Relaxed point defects in Ba13Ta16O48 (P4/mmm)

Each is one defect in a periodic cell, named by the atoms that it adds and removes. Nearby atoms may have rearranged, and its site needn't be the most stable one. Unless it was free, the lattice is the bulk crystal's, which may come from another functional.

One O vacancy (Ba13O47Ta16), relaxed in r2SCAN:
76
Lattice="8.1142 0 0 8.1142 8.1142 0 16.2285 16.2285 16.2254" pbc="T T T"
O 2.027 2.006 0.005
O 6.085 2.032 0.003
Ba 4.058 4.057 0.001
Ba 8.111 4.057 -0.001
O 6.085 6.083 0.003
O 10.142 6.109 0.005
Ba 8.123 8.114 0.011
Ba 12.165 8.114 0.002
O 10.104 4.057 1.941
O 6.101 4.057 2.007
O 8.118 6.091 2.037
O 12.161 6.124 2.008
O 14.198 8.114 2.031
O 12.161 10.105 2.008
O 16.232 10.138 2.037
Ta 6.066 6.062 2.066
Ta 10.17 6.053 2.075
Ta 14.18 10.167 2.066
Ta 18.284 10.176 2.075
O 10.118 6.146 4.038
O 10.118 10.083 4.038
O 6.114 6.111 4.06
Ba 12.186 8.114 4.082
Ba 16.215 8.114 4.122
O 14.229 10.117 4.06
Ba 16.218 12.171 4.08
O 10.177 8.114 6.06
O 14.168 8.114 6.069
Ta 10.146 10.142 6.104
O 12.171 10.113 6.118
Ta 14.198 10.145 6.1
O 16.231 10.178 6.052
O 14.233 12.171 6.117
O 18.23 12.171 6.096
Ta 14.198 14.198 6.1
O 16.231 14.164 6.052
Ta 18.261 14.2 6.104
O 20.286 14.23 6.118
O 14.17 10.177 8.114
O 18.288 10.179 8.109
Ba 12.172 12.171 8.114
Ba 16.23 12.171 8.114
O 14.17 14.166 8.114
O 18.288 14.164 8.109
Ba 20.287 16.228 8.116
Ta 10.146 10.146 10.131
O 12.171 10.112 10.107
Ta 14.198 10.146 10.13
O 14.232 12.171 10.108
O 18.226 12.171 10.107
Ta 14.198 14.197 10.13
Ta 18.26 14.197 10.131
O 20.286 14.231 10.107
O 16.229 10.176 10.17
O 16.229 14.166 10.17
O 18.29 16.228 10.17
O 22.281 16.228 10.17
Ba 16.23 12.171 12.147
Ba 16.23 16.228 12.1
Ba 20.284 16.228 12.147
O 14.229 14.227 12.167
O 18.229 14.223 12.168
O 22.343 18.23 12.167
O 26.343 18.234 12.168
Ta 18.279 14.178 14.164
Ta 22.292 14.179 14.16
O 18.258 16.228 14.18
O 22.313 16.228 14.181
O 20.285 18.234 14.223
Ta 18.279 18.279 14.164
Ta 22.292 18.278 14.16
O 24.343 18.261 14.196
O 22.338 20.286 14.222
O 26.346 20.286 14.235
O 24.343 22.31 14.196
O 28.399 22.337 14.223
